Relaxed structures from a DFT study of the reaction O-H* + O-SiH2(NHtBu)* → (O)2SiH2* + tBuNH2 (later ligand exchange; following O-H* + SiH2(NHtBu)2 → O-SiH2(NHtBu)* + tBuNH2; the grafted Si is bonded to one O of the surface) on amorphous SiO2 with 4.1 OH per nm²

They can include metastable forms and reference structures, such as a clean host or a free molecule. Learned potentials proposed many of the starting structures, and made any amorphous part.

A slab (C4H23NO60Si30), relaxed in r2SCAN+rVV10 with the first 34 atoms held:
118
Lattice="12.0481 0 0 -0.1842 12.0409 0 0 0 25" pbc="T T F"
H 6.495 8.504 6
H 1.397 2.37 6.221
H 5.891 4.253 6.189
H 11.44 11.547 6.235
O 0.269 11.591 6.618
O 0.771 2.226 6.933
O 8.161 3.645 7.092
H 10.633 4.226 7.212
Si 6.606 3.958 7.436
Si 6.571 8.685 7.449
Si 0.771 0.764 7.654
O 7.192 10.182 7.744
H 2.94 4.14 7.884
Si 9.444 3.98 8.027
O 5.941 2.668 8.148
O 7.549 7.546 8.092
O 5.076 8.57 8.086
O 2.237 0.405 8.21
O 6.488 5.182 8.481
O 9.145 0.083 8.704
O 11.695 0.874 8.784
O 9.067 5.368 8.81
O 3.884 10.753 8.875
O 9.703 2.679 8.951
Si 7.654 6.183 8.968
Si 7.948 10.878 9.001
Si 3.326 0.06 9.347
Si 10.2 1.178 9.301
Si 4.285 9.267 9.312
O 8.806 9.659 9.647
O 2.968 8.441 9.835
O 6.863 11.426 10.101
O 5.329 9.28 10.562
O 2.308 11.819 10.685
Si 3.021 4.296 9.327
O 3.02 5.892 9.458
O 4.47 1.164 9.66
Si 5.367 2.513 9.669
O 4.387 3.746 9.99
O 1.808 3.589 10.14
O 7.318 6.418 10.535
Si 2.852 7.019 10.571
O 6.529 2.616 10.809
O 10.346 1.092 10.903
Si 9.198 9.471 11.215
O 1.406 6.774 11.27
O 11.723 3.277 11.53
O 10.684 9.992 11.502
Si 1.29 3.307 11.648
O 4.132 7.03 11.579
O 9 7.957 11.712
Si 7.108 11.489 11.705
O 9.039 3.18 11.774
Si 10.449 2.363 11.912
Si 4.96 8.403 11.912
Si 7.607 2.434 12.013
Si 7.654 7.081 11.964
Si 2.008 0.279 12.141
O 7.962 0.86 12.052
O 8.179 10.359 12.101
O 1.942 1.917 12.214
O 0.333 11.783 12.373
O 6.406 7.994 12.492
O 1.684 4.566 12.631
Si 1.179 6.125 12.744
O 5.864 11.315 12.724
O 3.969 9.262 12.849
Si 11.417 10.58 12.817
O 7.943 6.045 13.165
O 2.768 11.628 13.268
O 10.735 1.843 13.405
O 11.718 6.132 13.351
O 0.215 9.324 13.383
O 7.124 2.771 13.52
O 1.963 7.193 13.695
O 10.346 11.238 13.864
Si 3.374 10.282 13.959
H 3.831 4.429 14.193
Si 1.172 8.461 14.373
Si 5.964 11.27 14.375
Si 10.323 0.705 14.483
H 8.03 10.404 14.511
Si 8.255 6.446 14.722
O 9.721 7.166 14.75
H 3.081 2.108 14.84
H 1.442 3.911 14.802
Si 11.217 6.593 14.849
O 6.258 0.721 14.943
O 8.784 1.021 14.852
Si 7.385 1.873 14.878
O 2.287 9.503 14.883
O 7.142 10.253 14.855
O 4.579 10.683 14.938
C 3.99 4.654 15.25
H 7.039 8.313 15.15
H 3.851 5.726 15.398
O 7.128 7.374 15.377
O 0.164 7.751 15.432
H 5.021 4.395 15.499
O 8.378 5.083 15.609
O 11.301 0.755 15.763
N 1.631 4.214 15.751
O 11.192 5.303 15.835
C 3.238 2.357 15.893
H 9.282 4.926 15.924
H 7.523 3.711 16.077
C 3.023 3.854 16.126
H 4.257 2.069 16.156
O 7.231 2.784 16.181
H 11.321 1.549 16.307
H 2.542 1.765 16.492
Si 0.259 4.446 16.719
H 11.515 3.226 17.076
C 3.269 4.192 17.59
H 4.301 3.948 17.846
H 3.11 5.254 17.785
H 0.586 5.161 17.965
H 2.618 3.613 18.251

A slab (C4H23NO60Si30), relaxed in r2SCAN+rVV10 with the first 34 atoms held:
118
Lattice="12.0481 0 0 -0.1842 12.0409 0 0 0 25" pbc="T T F"
H 6.495 8.504 6
H 1.397 2.37 6.221
H 5.891 4.253 6.189
H 11.44 11.547 6.235
O 0.269 11.591 6.618
O 0.771 2.226 6.933
O 8.161 3.645 7.092
H 10.633 4.226 7.212
Si 6.606 3.958 7.436
Si 6.571 8.685 7.449
Si 0.771 0.764 7.654
O 7.192 10.182 7.744
H 2.94 4.14 7.884
Si 9.444 3.98 8.027
O 5.941 2.668 8.148
O 7.549 7.546 8.092
O 5.076 8.57 8.086
O 2.237 0.405 8.21
O 6.488 5.182 8.481
O 9.145 0.083 8.704
O 11.695 0.874 8.784
O 9.067 5.368 8.81
O 3.884 10.753 8.875
O 9.703 2.679 8.951
Si 7.654 6.183 8.968
Si 7.948 10.878 9.001
Si 3.326 0.06 9.347
Si 10.2 1.178 9.301
Si 4.285 9.267 9.312
O 8.806 9.659 9.647
O 2.968 8.441 9.835
O 6.863 11.426 10.101
O 5.329 9.28 10.562
O 2.308 11.819 10.685
Si 3.013 4.293 9.328
O 3.023 5.889 9.455
O 4.473 1.161 9.66
Si 5.365 2.513 9.668
O 4.379 3.74 9.991
O 1.797 3.591 10.143
O 7.327 6.417 10.539
Si 2.853 7.018 10.566
O 6.53 2.619 10.806
O 10.349 1.095 10.902
Si 9.199 9.475 11.214
O 1.406 6.779 11.261
O 10.685 10.001 11.492
O 11.728 3.274 11.567
O 4.134 7.028 11.576
Si 1.297 3.314 11.662
O 9.003 7.963 11.718
Si 7.107 11.491 11.704
O 9.04 3.18 11.776
Si 10.448 2.358 11.92
Si 4.961 8.4 11.911
Si 7.607 2.437 12.009
Si 7.66 7.082 11.968
Si 2.011 0.284 12.141
O 7.96 0.862 12.052
O 8.178 10.361 12.101
O 1.953 1.919 12.209
O 0.335 11.79 12.382
O 6.406 7.99 12.493
O 1.714 4.579 12.622
Si 1.197 6.128 12.738
O 5.863 11.318 12.722
O 3.973 9.262 12.849
Si 11.416 10.584 12.81
O 7.958 6.054 13.176
O 11.732 6.143 13.339
O 2.775 11.633 13.266
O 10.7 1.812 13.408
O 0.212 9.328 13.374
O 7.12 2.774 13.516
O 1.975 7.215 13.675
O 10.333 11.222 13.857
Si 3.377 10.285 13.954
H 3.861 5.08 14.176
Si 1.177 8.471 14.357
Si 5.959 11.277 14.373
Si 10.288 0.68 14.486
H 2.807 2.825 14.512
H 8.02 10.396 14.459
Si 8.275 6.451 14.732
H 0.327 3.185 14.841
Si 11.245 6.587 14.844
O 9.746 7.154 14.778
O 6.227 0.732 14.938
O 8.752 1.007 14.861
Si 7.364 1.875 14.874
O 2.286 9.513 14.879
O 7.147 10.27 14.852
O 4.581 10.678 14.939
C 4.188 5.081 15.217
H 7.06 8.324 15.151
H 5.194 4.658 15.263
O 7.155 7.389 15.388
O 0.184 7.754 15.427
C 3.147 2.836 15.548
H 4.13 2.365 15.591
O 8.387 5.084 15.619
H 4.242 6.117 15.56
O 11.244 0.708 15.787
O 11.274 5.288 15.821
Si 0.382 4.101 15.995
H 9.276 4.945 15.979
H 2.467 2.219 16.147
H 7.515 3.717 16.068
C 3.236 4.26 16.088
N 1.889 4.884 16.058
O 7.214 2.793 16.174
H 11.166 1.425 16.421
H 1.895 5.787 16.517
H 11.962 3.351 17.2
C 3.751 4.232 17.528
H 4.747 3.786 17.567
H 3.817 5.246 17.932
H 3.083 3.65 18.166

A slab (C4H23NO60Si30), relaxed in r2SCAN+rVV10 with the first 34 atoms held:
118
Lattice="12.0481 0 0 -0.1842 12.0409 0 0 0 25" pbc="T T F"
H 6.495 8.504 6
H 1.397 2.37 6.221
H 5.891 4.253 6.189
H 11.44 11.547 6.235
O 0.269 11.591 6.618
O 0.771 2.226 6.933
O 8.161 3.645 7.092
H 10.633 4.226 7.212
Si 6.606 3.958 7.436
Si 6.571 8.685 7.449
Si 0.771 0.764 7.654
O 7.192 10.182 7.744
H 2.94 4.14 7.884
Si 9.444 3.98 8.027
O 5.941 2.668 8.148
O 7.549 7.546 8.092
O 5.076 8.57 8.086
O 2.237 0.405 8.21
O 6.488 5.182 8.481
O 9.145 0.083 8.704
O 11.695 0.874 8.784
O 9.067 5.368 8.81
O 3.884 10.753 8.875
O 9.703 2.679 8.951
Si 7.654 6.183 8.968
Si 7.948 10.878 9.001
Si 3.326 0.06 9.347
Si 10.2 1.178 9.301
Si 4.285 9.267 9.312
O 8.806 9.659 9.647
O 2.968 8.441 9.835
O 6.863 11.426 10.101
O 5.329 9.28 10.562
O 2.308 11.819 10.685
Si 3.009 4.293 9.327
O 3.008 5.889 9.461
O 4.472 1.164 9.662
Si 5.363 2.517 9.668
O 4.378 3.746 9.989
O 1.798 3.577 10.136
O 7.342 6.408 10.547
Si 2.842 7.02 10.57
O 6.526 2.638 10.809
O 10.357 1.094 10.901
Si 9.194 9.478 11.217
O 1.396 6.787 11.268
O 10.685 9.996 11.483
O 11.737 3.272 11.567
O 4.122 7.032 11.582
O 9.055 3.193 11.75
Si 1.305 3.31 11.658
O 9.003 7.967 11.731
Si 7.109 11.5 11.705
Si 10.454 2.361 11.913
Si 4.957 8.401 11.909
O 7.971 0.875 12.016
Si 7.624 2.447 11.989
Si 7.661 7.085 11.977
Si 2.009 0.284 12.138
O 8.175 10.368 12.101
O 1.962 1.918 12.213
O 0.329 11.795 12.357
O 6.402 7.992 12.481
O 1.724 4.576 12.61
Si 1.187 6.117 12.739
O 5.863 11.366 12.734
Si 11.441 10.567 12.789
O 3.983 9.268 12.858
O 7.942 6.087 13.219
O 11.726 6.115 13.348
O 0.254 9.315 13.331
O 2.754 11.625 13.269
O 10.686 1.819 13.409
O 7.181 2.778 13.514
O 1.972 7.189 13.689
O 10.39 11.195 13.868
H 3.914 5.052 13.976
Si 3.365 10.281 13.958
H 2.944 2.78 14.448
Si 1.169 8.452 14.354
Si 5.929 11.351 14.385
Si 10.317 0.654 14.464
O 8.74 0.854 14.774
Si 8.178 6.562 14.77
H 8.029 10.756 14.803
Si 7.442 1.856 14.85
H 0.529 3.121 14.851
H 5.34 4.652 14.94
Si 11.278 6.492 14.89
O 9.743 6.938 14.908
O 2.286 9.491 14.883
O 7.142 10.391 14.9
O 4.563 10.717 14.936
O 6.214 0.808 14.954
C 4.331 5.069 14.983
H 7.224 8.672 15.048
H 4.404 6.114 15.302
O 7.218 7.729 15.29
H 4.341 2.354 15.442
O 0.149 7.754 15.407
C 3.356 2.819 15.456
O 11.23 0.728 15.79
O 11.499 5.22 15.85
O 7.811 5.331 15.79
C 3.465 4.258 15.949
H 7.717 3.72 16.004
Si 0.606 4.055 15.993
N 2.112 4.849 16.011
H 2.725 2.217 16.118
O 7.519 2.77 16.154
H 11.234 1.517 16.336
H 7.167 5.621 16.445
H 2.118 5.764 16.445
H 0.205 3.292 17.214
H 5.102 3.836 17.309
C 4.102 4.276 17.341
H 4.183 5.301 17.714
H 3.501 3.703 18.051

A slab (C4H23NO60Si30), relaxed in r2SCAN+rVV10 with the first 34 atoms held:
118
Lattice="12.0481 0 0 -0.1842 12.0409 0 0 0 25" pbc="T T F"
H 6.495 8.504 6
H 1.397 2.37 6.221
H 5.891 4.253 6.189
H 11.44 11.547 6.236
O 0.269 11.59 6.618
O 0.771 2.226 6.933
O 8.161 3.645 7.092
H 10.634 4.226 7.212
Si 6.606 3.958 7.436
Si 6.571 8.685 7.449
Si 0.771 0.764 7.654
O 7.192 10.182 7.744
H 2.94 4.14 7.884
Si 9.444 3.98 8.027
O 5.941 2.668 8.148
O 7.549 7.546 8.092
O 5.076 8.57 8.086
O 2.237 0.405 8.21
O 6.488 5.182 8.481
O 9.145 0.083 8.704
O 11.695 0.874 8.784
O 9.067 5.368 8.81
O 3.884 10.753 8.875
O 9.703 2.679 8.951
Si 7.654 6.183 8.968
Si 7.948 10.878 9
Si 3.326 0.06 9.346
Si 10.2 1.178 9.301
Si 4.285 9.267 9.312
O 8.806 9.659 9.647
O 2.968 8.441 9.835
O 6.863 11.426 10.101
O 5.329 9.28 10.562
O 2.308 11.819 10.685
Si 3.018 4.295 9.329
O 3.017 5.891 9.457
O 4.472 1.164 9.66
Si 5.367 2.514 9.67
O 4.386 3.746 9.99
O 1.807 3.59 10.147
O 7.319 6.419 10.535
Si 2.849 7.019 10.569
O 6.53 2.616 10.812
O 10.351 1.098 10.902
Si 9.196 9.471 11.215
O 1.401 6.783 11.266
O 11.728 3.286 11.54
O 10.68 9.998 11.502
O 4.13 7.028 11.578
Si 1.296 3.314 11.662
O 9 7.958 11.714
Si 7.106 11.49 11.704
O 9.041 3.18 11.778
Si 10.455 2.37 11.91
Si 4.96 8.399 11.91
O 7.967 0.858 12.048
Si 7.609 2.432 12.013
Si 7.655 7.08 11.965
Si 2.008 0.282 12.14
O 8.175 10.358 12.103
O 1.941 1.915 12.209
O 0.332 11.783 12.377
O 6.405 7.993 12.492
O 1.7 4.577 12.631
Si 1.174 6.122 12.737
O 5.861 11.321 12.723
O 3.969 9.258 12.848
Si 11.418 10.578 12.815
O 7.945 6.044 13.164
O 11.716 6.138 13.348
O 2.764 11.625 13.267
O 10.735 1.836 13.4
O 0.212 9.32 13.381
O 7.132 2.759 13.525
O 1.962 7.188 13.693
O 10.349 11.235 13.871
Si 3.369 10.277 13.954
H 3.032 3.052 14.399
Si 1.169 8.455 14.368
H 8.005 10.371 14.445
Si 5.955 11.269 14.374
Si 10.308 0.711 14.468
Si 8.262 6.441 14.721
O 9.724 7.166 14.749
O 7.136 10.25 14.847
O 8.767 0.978 14.852
Si 7.381 1.86 14.882
Si 11.22 6.58 14.853
O 2.282 9.5 14.88
O 4.572 10.679 14.937
O 6.245 0.716 14.95
H 7.028 8.298 15.142
H 2.751 5.352 15.323
C 3.31 2.687 15.388
O 7.132 7.365 15.381
O 0.165 7.748 15.432
H 3.016 1.635 15.468
H 4.395 2.733 15.491
O 8.38 5.075 15.604
O 11.296 0.931 15.738
O 11.199 5.301 15.83
H 9.288 4.904 15.901
H 0.899 2.466 15.994
H 7.529 3.7 16.078
O 7.247 2.77 16.186
N 1.175 3.381 16.329
C 3.042 4.985 16.308
H 4.124 5.092 16.402
C 2.642 3.521 16.477
H 11.052 0.56 16.588
Si 11.974 4.334 16.948
H 2.581 5.619 17.069
H 10.865 3.469 17.411
C 3.084 3.015 17.853
H 2.79 1.972 17.986
H 4.169 3.078 17.959
H 0.414 5.239 18.009
H 2.623 3.606 18.647

A slab (C4H23NO60Si30), relaxed in r2SCAN+rVV10 with the first 34 atoms held:
118
Lattice="12.0481 0 0 -0.1842 12.0409 0 0 0 27.5" pbc="T T F"
H 6.495 8.504 6
H 1.397 2.37 6.221
H 5.891 4.253 6.189
H 11.44 11.547 6.235
O 0.269 11.591 6.618
O 0.771 2.226 6.933
O 8.161 3.645 7.092
H 10.633 4.226 7.212
Si 6.606 3.958 7.436
Si 6.571 8.685 7.449
Si 0.771 0.764 7.654
O 7.192 10.182 7.743
H 2.94 4.14 7.884
Si 9.444 3.98 8.027
O 5.941 2.668 8.148
O 7.549 7.546 8.092
O 5.076 8.57 8.086
O 2.237 0.405 8.21
O 6.488 5.182 8.481
O 9.145 0.083 8.704
O 11.695 0.874 8.784
O 9.067 5.368 8.81
O 3.884 10.753 8.875
O 9.703 2.679 8.951
Si 7.654 6.183 8.968
Si 7.948 10.878 9
Si 3.326 0.06 9.347
Si 10.2 1.178 9.301
Si 4.285 9.267 9.312
O 8.806 9.659 9.647
O 2.968 8.441 9.835
O 6.863 11.426 10.101
O 5.329 9.28 10.562
O 2.308 11.819 10.685
Si 3.021 4.296 9.326
O 3.019 5.892 9.459
O 4.47 1.164 9.66
Si 5.367 2.513 9.669
O 4.387 3.746 9.99
O 1.807 3.588 10.138
O 7.319 6.418 10.536
Si 2.851 7.02 10.572
O 6.529 2.617 10.809
O 10.345 1.092 10.903
Si 9.198 9.471 11.215
O 1.406 6.776 11.271
O 11.723 3.276 11.527
O 10.683 9.992 11.504
Si 1.289 3.307 11.645
O 4.131 7.031 11.58
O 9 7.958 11.713
Si 7.108 11.49 11.705
O 9.039 3.18 11.772
Si 10.448 2.364 11.91
Si 4.96 8.403 11.913
Si 7.607 2.435 12.013
Si 7.654 7.081 11.965
Si 2.007 0.28 12.141
O 7.961 0.861 12.053
O 8.179 10.36 12.101
O 1.941 1.918 12.213
O 0.332 11.784 12.372
O 6.406 7.995 12.492
O 1.682 4.566 12.629
Si 1.178 6.125 12.745
O 5.864 11.315 12.723
Si 11.418 10.58 12.818
O 3.97 9.262 12.851
O 7.943 6.046 13.166
O 2.766 11.628 13.267
O 10.735 1.844 13.403
O 11.718 6.132 13.354
O 0.216 9.325 13.383
O 7.126 2.774 13.52
O 1.963 7.193 13.697
O 10.346 11.24 13.864
Si 3.374 10.283 13.959
H 3.814 4.408 14.177
Si 1.173 8.462 14.373
Si 5.964 11.272 14.374
Si 10.324 0.707 14.482
H 8.03 10.407 14.513
Si 8.255 6.449 14.722
H 3.054 2.089 14.832
H 1.429 3.895 14.799
O 9.721 7.168 14.751
O 6.259 0.723 14.94
O 8.785 1.023 14.854
Si 7.386 1.875 14.877
Si 11.217 6.594 14.851
O 2.289 9.503 14.884
O 7.141 10.254 14.855
O 4.579 10.686 14.938
H 7.039 8.317 15.147
C 3.978 4.633 15.233
H 3.843 5.706 15.38
O 7.128 7.379 15.376
O 0.164 7.753 15.433
H 5.01 4.373 15.477
O 8.376 5.086 15.611
N 1.622 4.199 15.747
O 11.303 0.757 15.762
O 11.191 5.307 15.84
C 3.223 2.339 15.883
H 9.28 4.93 15.927
H 4.243 2.046 16.137
H 7.52 3.714 16.076
C 3.015 3.837 16.115
O 7.229 2.786 16.18
H 11.326 1.553 16.303
H 2.529 1.751 16.489
Si 0.254 4.44 16.718
H 11.501 3.224 17.074
C 3.269 4.176 17.578
H 4.301 3.929 17.828
H 3.114 5.238 17.773
H 0.589 5.148 17.965
H 2.619 3.6 18.243

A slab (C4H23NO60Si30), relaxed in r2SCAN+rVV10 with the first 34 atoms held:
118
Lattice="12.0481 0 0 -0.1842 12.0409 0 0 0 27.5" pbc="T T F"
H 6.495 8.504 6
H 1.397 2.37 6.221
H 5.891 4.253 6.189
H 11.44 11.547 6.235
O 0.269 11.591 6.618
O 0.771 2.226 6.933
O 8.161 3.645 7.092
H 10.633 4.226 7.212
Si 6.606 3.958 7.436
Si 6.571 8.685 7.449
Si 0.771 0.764 7.654
O 7.192 10.182 7.743
H 2.94 4.14 7.884
Si 9.444 3.98 8.027
O 5.941 2.668 8.148
O 7.549 7.546 8.092
O 5.076 8.57 8.086
O 2.237 0.405 8.21
O 6.488 5.182 8.481
O 9.145 0.083 8.704
O 11.695 0.874 8.784
O 9.067 5.368 8.81
O 3.884 10.753 8.875
O 9.703 2.679 8.951
Si 7.654 6.183 8.968
Si 7.948 10.878 9
Si 3.326 0.06 9.347
Si 10.2 1.178 9.301
Si 4.285 9.267 9.312
O 8.806 9.659 9.647
O 2.968 8.441 9.835
O 6.863 11.426 10.101
O 5.329 9.28 10.562
O 2.308 11.819 10.685
Si 3.022 4.297 9.326
O 3.021 5.892 9.458
O 4.47 1.164 9.66
Si 5.367 2.513 9.669
O 4.387 3.746 9.99
O 1.808 3.589 10.139
O 7.319 6.418 10.535
Si 2.852 7.02 10.571
O 6.529 2.615 10.809
O 10.345 1.092 10.903
Si 9.198 9.471 11.215
O 1.406 6.774 11.269
O 11.723 3.276 11.527
O 10.684 9.994 11.503
Si 1.289 3.307 11.646
O 4.132 7.031 11.58
O 9.001 7.958 11.712
Si 7.108 11.489 11.705
O 9.038 3.18 11.771
Si 10.448 2.364 11.91
Si 4.961 8.403 11.913
Si 7.607 2.434 12.013
Si 7.655 7.081 11.964
Si 2.008 0.28 12.141
O 7.962 0.86 12.053
O 8.178 10.358 12.101
O 1.942 1.918 12.214
O 0.333 11.783 12.375
O 6.406 7.994 12.491
O 1.682 4.566 12.63
Si 1.178 6.125 12.744
O 5.863 11.315 12.723
O 3.97 9.262 12.85
Si 11.416 10.581 12.819
O 7.944 6.046 13.165
O 2.768 11.629 13.267
O 10.734 1.845 13.404
O 11.717 6.134 13.351
O 0.213 9.325 13.386
O 7.126 2.773 13.52
O 1.962 7.195 13.694
O 10.344 11.241 13.864
Si 3.374 10.282 13.959
H 3.826 4.371 14.171
Si 1.172 8.462 14.373
Si 5.964 11.271 14.375
Si 10.323 0.709 14.483
H 8.031 10.404 14.512
Si 8.256 6.446 14.722
H 1.447 3.895 14.809
Si 11.218 6.593 14.849
O 9.721 7.166 14.752
O 6.259 0.721 14.941
O 8.785 1.027 14.857
Si 7.384 1.875 14.879
H 3.067 2.074 14.911
O 2.287 9.504 14.884
O 7.141 10.252 14.854
O 4.58 10.683 14.938
H 7.038 8.312 15.148
C 3.988 4.638 15.218
H 3.846 5.715 15.323
O 7.128 7.375 15.377
O 0.165 7.751 15.433
H 5.021 4.393 15.472
O 8.379 5.082 15.608
O 11.304 0.757 15.761
N 1.635 4.213 15.753
O 11.194 5.302 15.834
C 3.247 2.365 15.95
H 9.282 4.925 15.923
H 7.518 3.714 16.077
C 3.03 3.869 16.13
H 4.272 2.089 16.202
O 7.223 2.787 16.181
H 11.33 1.553 16.302
H 2.565 1.796 16.586
Si 0.262 4.448 16.719
H 11.519 3.227 17.077
C 3.287 4.261 17.579
H 3.106 5.325 17.74
H 4.327 4.049 17.829
H 0.587 5.165 17.964
H 2.658 3.691 18.268

A slab (H12O60Si30), relaxed in r2SCAN+rVV10 with the first 34 atoms held:
102
Lattice="12.0481 0 0 -0.1842 12.0409 0 0 0 27.5" pbc="T T F"
H 6.495 8.504 6
H 1.397 2.37 6.221
H 5.891 4.253 6.189
H 11.44 11.547 6.235
O 0.269 11.591 6.618
O 0.771 2.226 6.933
O 8.161 3.645 7.092
H 10.633 4.226 7.212
Si 6.606 3.958 7.436
Si 6.571 8.685 7.449
Si 0.771 0.764 7.654
O 7.192 10.182 7.743
H 2.94 4.14 7.884
Si 9.444 3.98 8.027
O 5.941 2.668 8.148
O 7.549 7.546 8.092
O 5.076 8.57 8.086
O 2.237 0.405 8.21
O 6.488 5.182 8.481
O 9.145 0.083 8.704
O 11.695 0.874 8.784
O 9.067 5.368 8.81
O 3.884 10.753 8.875
O 9.703 2.679 8.951
Si 7.654 6.183 8.968
Si 7.948 10.878 9
Si 3.326 0.06 9.347
Si 10.2 1.178 9.301
Si 4.285 9.267 9.312
O 8.806 9.659 9.647
O 2.968 8.441 9.835
O 6.863 11.426 10.101
O 5.329 9.28 10.562
O 2.308 11.819 10.685
Si 3.01 4.297 9.334
O 3.001 5.893 9.47
O 4.472 1.165 9.661
Si 5.365 2.516 9.67
O 4.383 3.749 9.986
O 1.804 3.597 10.164
O 7.312 6.417 10.533
Si 2.848 7.024 10.582
O 6.526 2.623 10.817
O 10.345 1.087 10.902
Si 9.21 9.469 11.208
O 1.412 6.795 11.305
O 10.703 9.978 11.475
O 11.729 3.264 11.564
O 4.138 7.031 11.579
Si 1.297 3.314 11.68
O 9.002 7.955 11.7
Si 7.115 11.481 11.704
O 9.046 3.173 11.779
Si 10.453 2.347 11.922
Si 4.961 8.405 11.913
Si 7.611 2.433 12.013
Si 7.653 7.087 11.955
Si 2.016 0.287 12.143
O 7.955 0.858 12.053
O 8.199 10.363 12.098
O 1.957 1.92 12.221
O 0.338 11.79 12.367
O 6.41 8.002 12.491
O 1.679 4.576 12.658
O 5.877 11.293 12.727
Si 1.178 6.128 12.773
O 3.966 9.26 12.849
Si 11.445 10.562 12.787
O 7.94 6.048 13.157
O 0.274 9.315 13.321
O 2.777 11.632 13.266
O 10.714 1.8 13.41
O 11.712 6.165 13.375
O 7.152 2.762 13.535
O 1.971 7.172 13.747
O 10.362 11.187 13.842
Si 3.379 10.287 13.957
Si 1.189 8.474 14.369
Si 5.973 11.253 14.378
Si 10.325 0.644 14.473
H 8.033 10.369 14.516
Si 8.274 6.484 14.696
O 9.692 7.296 14.671
Si 11.179 6.689 14.841
O 6.26 0.71 14.937
O 8.782 0.941 14.856
Si 7.412 1.832 14.867
O 2.294 9.517 14.889
O 7.145 10.233 14.867
O 4.587 10.672 14.939
H 7.025 8.29 15.211
O 7.121 7.344 15.398
O 0.139 7.827 15.424
O 8.507 5.125 15.565
O 11.3 0.664 15.759
H 10.095 3.16 15.933
O 11.11 5.451 15.88
H 7.253 3.705 16.019
O 7.333 2.758 16.181
H 11.262 1.414 16.354
Si 9.832 4.547 16.351
H 9.634 4.65 17.806

A slab (H12O60Si30), relaxed in r2SCAN+rVV10 with the first 34 atoms held:
102
Lattice="12.0481 0 0 -0.1842 12.0409 0 0 0 27.5" pbc="T T F"
H 6.495 8.504 6
H 1.397 2.37 6.221
H 5.891 4.253 6.189
H 11.44 11.547 6.235
O 0.269 11.591 6.618
O 0.771 2.226 6.933
O 8.161 3.645 7.092
H 10.633 4.226 7.212
Si 6.606 3.958 7.436
Si 6.571 8.685 7.449
Si 0.771 0.764 7.654
O 7.192 10.182 7.743
H 2.94 4.14 7.884
Si 9.444 3.98 8.027
O 5.941 2.668 8.148
O 7.549 7.546 8.092
O 5.076 8.57 8.086
O 2.237 0.405 8.21
O 6.488 5.182 8.481
O 9.145 0.083 8.704
O 11.695 0.874 8.784
O 9.067 5.368 8.81
O 3.884 10.753 8.875
O 9.703 2.679 8.951
Si 7.654 6.183 8.968
Si 7.948 10.878 9
Si 3.326 0.06 9.347
Si 10.2 1.178 9.301
Si 4.285 9.267 9.312
O 8.806 9.659 9.647
O 2.968 8.441 9.835
O 6.863 11.426 10.101
O 5.329 9.28 10.562
O 2.308 11.819 10.685
Si 3.012 4.298 9.334
O 3.005 5.893 9.47
O 4.472 1.165 9.661
Si 5.367 2.516 9.671
O 4.385 3.749 9.987
O 1.806 3.599 10.165
O 7.315 6.415 10.535
Si 2.848 7.024 10.582
O 6.529 2.625 10.817
O 10.347 1.086 10.9
Si 9.206 9.467 11.209
O 1.413 6.795 11.305
O 10.698 9.98 11.477
O 11.729 3.266 11.559
O 4.138 7.033 11.581
Si 1.297 3.315 11.68
O 9.001 7.954 11.701
Si 7.114 11.485 11.703
O 9.052 3.172 11.785
Si 10.458 2.345 11.921
Si 4.962 8.405 11.913
O 7.963 0.858 12.042
Si 7.615 2.432 12.012
Si 7.654 7.084 11.959
Si 2.014 0.288 12.141
O 8.194 10.362 12.102
O 1.955 1.92 12.22
O 0.335 11.789 12.363
O 6.411 8.003 12.489
O 1.675 4.576 12.66
O 5.875 11.309 12.727
Si 1.176 6.128 12.773
Si 11.45 10.556 12.784
O 3.97 9.263 12.851
O 7.939 6.053 13.167
O 0.287 9.311 13.308
O 2.772 11.632 13.267
O 10.734 1.786 13.4
O 11.71 6.179 13.372
O 7.157 2.752 13.535
O 1.976 7.167 13.749
O 10.378 11.17 13.862
Si 3.379 10.289 13.956
Si 1.194 8.469 14.363
H 8.005 10.331 14.422
Si 5.97 11.26 14.377
Si 10.336 0.646 14.466
Si 8.269 6.501 14.707
O 9.689 7.314 14.667
O 8.782 0.907 14.828
Si 11.172 6.697 14.84
Si 7.429 1.822 14.866
O 2.293 9.519 14.89
O 7.145 10.234 14.85
O 4.583 10.683 14.94
O 6.264 0.711 14.951
H 7.02 8.319 15.193
O 7.116 7.375 15.392
O 0.136 7.839 15.42
H 10.094 3.184 15.574
O 8.492 5.158 15.593
O 11.308 0.843 15.743
O 11.102 5.464 15.877
H 7.288 3.701 16.022
O 7.378 2.752 16.177
Si 9.85 4.467 16.235
H 11.416 0.121 16.363
H 9.704 4.355 17.694
